Relaxed structures from a DFT study of atomic Si adsorbed on Si/Ti-terminated Ti5Si3(0001)

They can include metastable forms and reference structures, such as a clean host or a free molecule. Learned potentials proposed many of the starting structures, and made any amorphous part.

A slab (Si37Ti54, net moment 2.7 μB), relaxed in rev-vdW-DF2 with the first 48 atoms held:
91
Lattice="12.894 0 0 -6.447 11.1665 0 0 0 22.5" pbc="T T F"
Si 6.447 0.807 6
Si 2.525 1.458 6
Si 10.369 1.458 6
Ti 0 1.858 6
Ti 4.838 2.793 6
Ti 8.056 2.793 6
Si 0 4.529 6
Si 3.922 5.18 6
Si 8.972 5.18 6
Ti 6.447 5.58 6
Ti -1.609 6.515 6
Ti 1.609 6.515 6
Si 6.447 8.251 6
Si -2.525 8.902 6
Si 2.525 8.902 6
Ti 0 9.303 6
Ti -4.838 10.237 6
Ti 4.838 10.237 6
Ti 4.298 0 7.276
Ti 8.596 0 7.276
Ti -2.149 3.722 7.276
Ti 2.149 3.722 7.276
Ti -4.298 7.444 7.276
Ti 4.298 7.444 7.276
Ti 1.609 0.929 8.552
Ti 11.285 0.929 8.552
Ti 6.447 1.864 8.552
Si 3.922 2.264 8.552
Si 8.972 2.264 8.552
Si 0 2.915 8.552
Ti 4.838 4.651 8.552
Ti 8.056 4.651 8.552
Ti 0 5.586 8.552
Si -2.525 5.987 8.552
Si 2.525 5.987 8.552
Si 6.447 6.637 8.552
Ti -1.609 8.373 8.552
Ti 1.609 8.373 8.552
Ti 6.447 9.308 8.552
Si -3.922 9.709 8.552
Si 3.922 9.709 8.552
Si 0 10.36 8.552
Ti 4.298 0 9.829
Ti 8.596 0 9.829
Ti -2.149 3.722 9.829
Ti 2.149 3.722 9.829
Ti -4.298 7.444 9.829
Ti 4.298 7.444 9.829
Ti 0 1.825 11.024
Ti 4.867 10.254 11.024
Si 6.44 0.765 11.103
Si 2.553 1.479 11.09
Si 10.344 1.472 11.139
Ti 4.87 2.8 11.076
Ti 8.032 2.807 11.091
Si 0.004 4.482 11.124
Si 3.918 5.183 11.056
Si 9.004 5.207 11.103
Ti 6.457 5.548 11.076
Ti -1.572 6.531 11.083
Ti 1.593 6.524 11.082
Si 6.443 8.216 11.09
Si -2.556 8.92 11.093
Si 2.567 8.922 11.124
Ti 0.005 9.262 11.083
Ti -4.879 10.261 11.102
Ti 8.572 0.017 12.54
Ti 10.718 3.735 12.54
Ti 2.213 3.778 12.52
Ti 4.282 7.361 12.52
Ti -4.298 7.501 12.552
Ti -2.198 11.139 12.552
Ti 11.514 0.797 13.503
Ti 1.679 1.097 13.529
Ti 6.49 1.832 13.481
Si 0.007 2.978 13.548
Ti 8.105 4.63 13.481
Ti 4.827 4.658 13.462
Ti -0.007 5.624 13.469
Ti -1.656 8.4 13.492
Ti 1.573 8.361 13.469
Ti 6.337 9.164 13.529
Si 3.871 9.671 13.548
Si 4.014 2.297 13.663
Si 8.987 2.256 13.691
Si -2.506 6.018 13.668
Si 2.473 6.016 13.737
Si 6.465 6.542 13.663
Si -0.018 10.328 13.668
Si -4.043 9.779 13.777
Si -5.876 10.837 15.139

A slab (Si37Ti54, net moment 2.2 μB), relaxed in rev-vdW-DF2 with the first 48 atoms held:
91
Lattice="12.894 0 0 -6.447 11.1665 0 0 0 22.5" pbc="T T F"
Si 6.447 0.807 6
Si 2.525 1.458 6
Si 10.369 1.458 6
Ti 0 1.858 6
Ti 4.838 2.793 6
Ti 8.056 2.793 6
Si 0 4.529 6
Si 3.922 5.18 6
Si 8.972 5.18 6
Ti 6.447 5.58 6
Ti -1.609 6.515 6
Ti 1.609 6.515 6
Si 6.447 8.251 6
Si -2.525 8.902 6
Si 2.525 8.902 6
Ti 0 9.303 6
Ti -4.838 10.237 6
Ti 4.838 10.237 6
Ti 4.298 0 7.276
Ti 8.596 0 7.276
Ti -2.149 3.722 7.276
Ti 2.149 3.722 7.276
Ti -4.298 7.444 7.276
Ti 4.298 7.444 7.276
Ti 1.609 0.929 8.552
Ti 11.285 0.929 8.552
Ti 6.447 1.864 8.552
Si 3.922 2.264 8.552
Si 8.972 2.264 8.552
Si 0 2.915 8.552
Ti 4.838 4.651 8.552
Ti 8.056 4.651 8.552
Ti 0 5.586 8.552
Si -2.525 5.987 8.552
Si 2.525 5.987 8.552
Si 6.447 6.637 8.552
Ti -1.609 8.373 8.552
Ti 1.609 8.373 8.552
Ti 6.447 9.308 8.552
Si -3.922 9.709 8.552
Si 3.922 9.709 8.552
Si 0 10.36 8.552
Ti 4.298 0 9.829
Ti 8.596 0 9.829
Ti -2.149 3.722 9.829
Ti 2.149 3.722 9.829
Ti -4.298 7.444 9.829
Ti 4.298 7.444 9.829
Ti -1.582 6.532 11.024
Ti 1.582 6.533 11.025
Si 6.447 0.77 11.092
Si 2.565 1.474 11.105
Si 10.329 1.474 11.104
Ti 0 1.83 11.092
Ti 4.871 2.818 11.081
Ti 8.023 2.818 11.082
Si 0 4.502 11.138
Si 3.884 5.206 11.124
Si 9.011 5.206 11.124
Ti 6.447 5.563 11.084
Si 6.447 8.248 11.056
Si -2.558 8.916 11.091
Si 2.558 8.917 11.09
Ti 0 9.252 11.104
Ti -4.861 10.264 11.075
Ti 4.861 10.264 11.074
Ti 2.143 3.695 12.54
Ti 10.751 3.695 12.54
Ti 4.381 7.47 12.52
Ti 8.512 7.47 12.52
Ti -2.099 11.137 12.554
Ti 2.098 11.137 12.554
Ti 1.612 0.981 13.48
Ti 11.281 0.981 13.48
Ti 6.447 1.813 13.488
Ti 4.865 4.625 13.469
Ti 8.029 4.626 13.469
Ti 0 5.854 13.502
Ti 1.791 8.35 13.529
Ti -1.792 8.35 13.53
Ti 6.447 9.296 13.464
Si -2.584 5.962 13.55
Si 2.584 5.962 13.55
Si 3.956 2.264 13.664
Si 8.937 2.264 13.665
Si 0 2.933 13.695
Si 6.447 6.575 13.742
Si -3.997 9.772 13.661
Si 3.995 9.772 13.661
Si 0 10.218 13.78
Si 0.001 8.107 15.139

A slab (Si37Ti54, net moment 1.8 μB), relaxed in rev-vdW-DF2 with the first 48 atoms held:
91
Lattice="12.894 0 0 -6.447 11.1665 0 0 0 22.5" pbc="T T F"
Si 6.447 0.807 6
Si 2.525 1.458 6
Si 10.369 1.458 6
Ti 0 1.858 6
Ti 4.838 2.793 6
Ti 8.056 2.793 6
Si 0 4.529 6
Si 3.922 5.18 6
Si 8.972 5.18 6
Ti 6.447 5.58 6
Ti -1.609 6.515 6
Ti 1.609 6.515 6
Si 6.447 8.251 6
Si -2.525 8.902 6
Si 2.525 8.902 6
Ti 0 9.303 6
Ti -4.838 10.237 6
Ti 4.838 10.237 6
Ti 4.298 0 7.276
Ti 8.596 0 7.276
Ti -2.149 3.722 7.276
Ti 2.149 3.722 7.276
Ti -4.298 7.444 7.276
Ti 4.298 7.444 7.276
Ti 1.609 0.929 8.552
Ti 11.285 0.929 8.552
Ti 6.447 1.864 8.552
Si 3.922 2.264 8.552
Si 8.972 2.264 8.552
Si 0 2.915 8.552
Ti 4.838 4.651 8.552
Ti 8.056 4.651 8.552
Ti 0 5.586 8.552
Si -2.525 5.987 8.552
Si 2.525 5.987 8.552
Si 6.447 6.637 8.552
Ti -1.609 8.373 8.552
Ti 1.609 8.373 8.552
Ti 6.447 9.308 8.552
Si -3.922 9.709 8.552
Si 3.922 9.709 8.552
Si 0 10.36 8.552
Ti 4.298 0 9.829
Ti 8.596 0 9.829
Ti -2.149 3.722 9.829
Ti 2.149 3.722 9.829
Ti -4.298 7.444 9.829
Ti 4.298 7.444 9.829
Si 6.455 0.759 11.105
Si 2.562 1.488 11.104
Si 10.342 1.468 11.105
Ti 0.003 1.835 11.082
Ti 4.883 2.804 11.091
Ti 8.033 2.803 11.083
Si 0.004 4.501 11.105
Si 3.898 5.176 11.072
Si 8.993 5.197 11.103
Ti 6.439 5.571 11.118
Ti -1.591 6.53 11.083
Ti 1.604 6.528 11.118
Si 6.463 8.232 11.073
Si -2.57 8.92 11.104
Si 2.533 8.925 11.073
Ti -0.013 9.258 11.09
Ti 4.85 10.235 11.118
Ti -4.87 10.271 11.089
Ti 4.298 7.445 12.336
Ti 4.298 0.001 12.545
Ti -2.149 3.724 12.544
Ti 2.164 3.753 12.558
Ti 8.564 7.44 12.557
Ti 2.17 11.14 12.558
Ti 1.62 0.939 13.475
Ti 11.308 0.929 13.479
Ti 6.452 1.851 13.476
Ti 8.045 4.634 13.479
Ti 4.8 4.658 13.476
Ti -0.009 5.608 13.478
Ti -1.621 8.377 13.475
Ti 1.637 8.405 13.477
Ti 6.463 9.274 13.477
Si 3.955 2.279 13.67
Si 8.953 2.273 13.666
Si 0.005 2.894 13.665
Si -2.507 6.002 13.669
Si 2.501 6.023 13.727
Si 6.429 6.6 13.727
Si -3.948 9.729 13.666
Si 3.967 9.712 13.727
Si -0.002 10.327 13.667
Si 4.3 7.444 14.921
